Relaxed structures: Pm-3m LaZn(100) on Fm-3m NaH(100)

4 cells of LaZn(100) on 5 of NaH(100), with [001] along [01-3]; the film is strained by +0.7% and +0.7% in the plane and −1.0% along its normal. The learned potential PET-MAD placed the film on the substrate, for up to three pairs of terminations. DFT then relaxed up to 6 Å on each side of the interface, with the rest of the substrate held and the rest of the film rigid, and the same atoms of each slab alone.

The interface (40 H, 16 La, 40 Na and 16 Zn atoms), relaxed in r2SCAN+rVV10:
112
Lattice="3.3651 6.7302 0 -6.7302 3.3651 0 0 0 44.8" pbc="T T F"
H -0.002 0.004 6.829
H -3.367 3.369 6.829
H -0.002 3.369 6.829
H -3.367 6.734 6.829
H -0.002 6.734 6.829
Na -1.68 1.683 6.85
Na -5.045 5.048 6.85
Na -1.68 5.048 6.85
Na 1.685 5.048 6.85
Na -1.68 8.413 6.85
H -1.68 1.69 9.225
Na -6.72 3.372 9.219
Na -3.355 3.372 9.219
Na 0.01 3.372 9.219
H -5.045 5.055 9.225
H -1.68 5.055 9.225
H 1.685 5.055 9.225
Na -3.355 6.737 9.219
Na 0.01 6.737 9.219
H -1.68 8.42 9.225
H 0 0 11.593
Na -1.683 1.683 11.593
H -3.365 3.365 11.593
H 0 3.365 11.593
Na -5.048 5.048 11.593
Na -1.683 5.048 11.593
Na 1.683 5.048 11.593
H -3.365 6.73 11.593
H 0 6.73 11.593
Na -1.683 8.413 11.593
Na 0 0 13.972
H -1.683 1.683 13.972
Na -3.365 3.365 13.972
Na 0 3.365 13.972
H -5.048 5.048 13.972
H -1.683 5.048 13.972
H 1.683 5.048 13.972
Na -3.365 6.73 13.972
Na 0 6.73 13.972
H -1.683 8.413 13.972
H 0 0 16.352
Na -1.683 1.683 16.352
H -3.365 3.365 16.352
H 0 3.365 16.352
Na -5.048 5.048 16.352
Na -1.683 5.048 16.352
Na 1.683 5.048 16.352
H -3.365 6.73 16.352
H 0 6.73 16.352
Na -1.683 8.413 16.352
Na 0 0 18.732
H -1.683 1.683 18.732
Na -3.365 3.365 18.732
Na 0 3.365 18.732
H -5.048 5.048 18.732
H -1.683 5.048 18.732
H 1.683 5.048 18.732
Na -3.365 6.73 18.732
Na 0 6.73 18.732
H -1.683 8.413 18.732
Na -1.68 8.411 21.015
H 0.013 0.03 21.105
Na -1.687 1.629 21.122
H -3.319 3.404 21.118
Na -5.064 5.044 21.091
Na -1.66 5.046 21.093
Na 1.692 5.096 21.122
H -3.406 6.686 21.118
H -0.007 6.694 21.105
H 0.003 3.362 21.157
H -1.677 8.407 23.135
Na -3.369 3.347 23.435
Na -3.351 6.741 23.434
Na 0.005 3.36 23.466
H -1.61 1.577 23.552
H 1.622 5.141 23.553
Na -6.487 3.275 23.655
Na -0.23 6.808 23.65
H -1.664 4.901 23.804
H -5.053 5.183 23.808
Zn -1.623 1.455 25.331
Zn 1.633 5.261 25.332
Zn -4.219 2.667 26.081
Zn -2.486 7.404 26.08
La -1.601 4.454 26.57
La -5.11 5.62 26.565
La 0.253 7.358 27.742
La -3.591 9.441 27.741
Zn -3.891 3.587 28.827
Zn -2.819 6.482 28.828
Zn -0.702 2.222 28.922
Zn 0.728 4.481 28.924
La -1.671 4.191 31.037
La -5.036 5.874 31.037
La 0.011 7.556 31.037
La -3.354 9.239 31.037
Zn -0.83 1.667 32.887
Zn -4.195 3.35 32.887
Zn 0.853 5.033 32.887
Zn -2.513 6.715 32.887
La -1.674 4.188 34.669
La -5.039 5.87 34.669
La 0.009 7.553 34.669
La -3.356 9.235 34.669
Zn -0.83 1.66 36.586
Zn -4.195 3.343 36.586
Zn 0.853 5.025 36.586
Zn -2.513 6.708 36.586
La -1.675 4.177 38.216
La -5.04 5.859 38.216
La 0.008 7.542 38.216
La -3.357 9.225 38.216

The strained slab of Pm-3m LaZn(100) alone (16 La and 16 Zn atoms), relaxed in r2SCAN+rVV10:
32
Lattice="3.3651 6.7302 0 -6.7302 3.3651 0 0 0 25.6" pbc="T T F"
Zn -1.505 1.43 6.399
Zn -3.963 2.659 6.398
Zn 0.633 5.706 6.399
Zn -1.826 6.935 6.398
La -5.03 5.864 7.382
La -1.666 4.183 8.008
La -3.348 9.23 8.012
La 0.015 7.548 8.602
Zn -0.381 1.808 9.718
Zn -4.337 3.786 9.718
Zn 1.005 4.578 9.719
Zn -2.952 6.557 9.719
La -1.667 4.182 11.859
La -5.032 5.864 11.859
La 0.016 7.547 11.859
La -3.349 9.23 11.859
Zn -0.825 1.658 13.71
Zn -4.19 3.341 13.71
Zn 0.857 5.023 13.71
Zn -2.508 6.706 13.71
La -1.669 4.178 15.491
La -5.034 5.861 15.491
La 0.014 7.543 15.491
La -3.351 9.226 15.491
Zn -0.825 1.651 17.408
Zn -4.19 3.333 17.408
Zn 0.857 5.016 17.408
Zn -2.508 6.698 17.408
La -1.67 4.167 19.038
La -5.035 5.85 19.038
La 0.013 7.532 19.038
La -3.353 9.215 19.038

The interface (40 H, 16 La, 40 Na and 16 Zn atoms), relaxed in r2SCAN+rVV10:
112
Lattice="3.3651 6.7302 0 -6.7302 3.3651 0 0 0 46.08" pbc="T T F"
H -0.002 0.004 7.018
Na -1.68 1.683 7.039
H -3.367 3.369 7.018
H -0.002 3.369 7.018
Na -5.045 5.048 7.039
Na -1.68 5.048 7.039
Na 1.685 5.048 7.039
H -3.367 6.734 7.018
H -0.002 6.734 7.018
Na -1.68 8.413 7.039
H -1.68 1.69 9.413
Na -6.72 3.372 9.407
Na -3.355 3.372 9.407
Na 0.01 3.372 9.407
H -5.045 5.055 9.413
H -1.68 5.055 9.413
H 1.685 5.055 9.413
Na -3.355 6.737 9.407
Na 0.01 6.737 9.407
H -1.68 8.42 9.413
H 0 0 11.782
Na -1.683 1.683 11.782
H -3.365 3.365 11.782
H 0 3.365 11.782
Na -5.048 5.048 11.782
Na -1.683 5.048 11.782
Na 1.683 5.048 11.782
H -3.365 6.73 11.782
H 0 6.73 11.782
Na -1.683 8.413 11.782
Na 0 0 14.161
H -1.683 1.683 14.161
Na -3.365 3.365 14.161
Na 0 3.365 14.161
H -5.048 5.048 14.161
H -1.683 5.048 14.161
H 1.683 5.048 14.161
Na -3.365 6.73 14.161
Na 0 6.73 14.161
H -1.683 8.413 14.161
H 0 0 16.541
Na -1.683 1.683 16.541
H -3.365 3.365 16.541
H 0 3.365 16.541
Na -5.048 5.048 16.541
Na -1.683 5.048 16.541
Na 1.683 5.048 16.541
H -3.365 6.73 16.541
H 0 6.73 16.541
Na -1.683 8.413 16.541
Na 0 0 18.92
H -1.683 1.683 18.92
Na -3.365 3.365 18.92
Na 0 3.365 18.92
H -5.048 5.048 18.92
H -1.683 5.048 18.92
H 1.683 5.048 18.92
Na -3.365 6.73 18.92
Na 0 6.73 18.92
H -1.683 8.413 18.92
Na -1.684 1.683 21.238
H -3.403 3.329 21.31
H -6.696 3.401 21.311
H -0.038 3.401 21.31
Na -1.756 5.038 21.32
Na -5.059 5.119 21.321
Na 1.752 5.058 21.321
H -3.367 6.731 21.306
H 0.034 6.694 21.311
Na -1.675 8.342 21.321
Na -6.527 3.309 23.639
Na -3.574 3.421 23.636
Na 0.052 3.573 23.637
Na -0.06 6.525 23.638
H -1.849 4.843 23.801
H -5.257 5.212 23.801
H 1.84 5.253 23.802
H -1.482 8.252 23.802
Na -3.369 6.731 24.155
H -1.69 1.684 25.387
La 0.753 2.051 26.497
La -2.053 4.12 26.501
La 2.037 5.977 26.502
La -0.767 8.051 26.5
Zn -3.37 6.734 27.93
Zn -1.691 1.682 28.525
Zn -5.069 3.364 28.515
Zn -0.013 5.051 28.517
La 0.852 2.633 30.278
La -2.644 4.222 30.274
La 2.615 5.871 30.277
La -0.877 7.465 30.279
Zn -1.696 1.682 32.166
Zn -5.061 3.365 32.166
Zn -0.014 5.047 32.166
Zn -3.379 6.73 32.166
La 0.828 2.523 34.016
La -2.538 4.206 34.016
La 2.51 5.888 34.016
La -0.855 7.571 34.016
Zn -1.69 1.684 35.863
Zn -5.055 3.366 35.863
Zn -0.007 5.049 35.863
Zn -3.372 6.731 35.863
La 0.829 2.515 37.709
La -2.536 4.197 37.709
La 2.512 5.88 37.709
La -0.854 7.563 37.709
Zn -1.691 1.673 39.345
Zn -5.056 3.356 39.345
Zn -0.008 5.039 39.345
Zn -3.373 6.721 39.345

The strained slab of Pm-3m LaZn(100) alone (16 La and 16 Zn atoms), relaxed in r2SCAN+rVV10:
32
Lattice="3.3651 6.7302 0 -6.7302 3.3651 0 0 0 25.6" pbc="T T F"
La 0.82 2.523 6.404
La -2.542 4.207 6.421
La 2.505 5.888 6.411
La -0.857 7.571 6.423
Zn -1.693 1.681 8.058
Zn -5.072 3.371 8.052
Zn -0.012 5.042 8.058
Zn -3.392 6.732 8.054
La 0.825 2.524 9.998
La -2.542 4.203 9.994
La 2.505 5.892 9.998
La -0.863 7.571 9.989
Zn -1.701 1.683 11.86
Zn -5.066 3.365 11.86
Zn -0.019 5.048 11.86
Zn -3.384 6.731 11.86
La 0.822 2.524 13.71
La -2.543 4.207 13.71
La 2.505 5.889 13.71
La -0.86 7.572 13.71
Zn -1.695 1.684 15.557
Zn -5.06 3.367 15.557
Zn -0.012 5.05 15.557
Zn -3.377 6.732 15.557
La 0.824 2.516 17.403
La -2.541 4.198 17.403
La 2.507 5.881 17.403
La -0.859 7.563 17.403
Zn -1.696 1.674 19.039
Zn -5.061 3.357 19.039
Zn -0.013 5.039 19.039
Zn -3.378 6.722 19.039
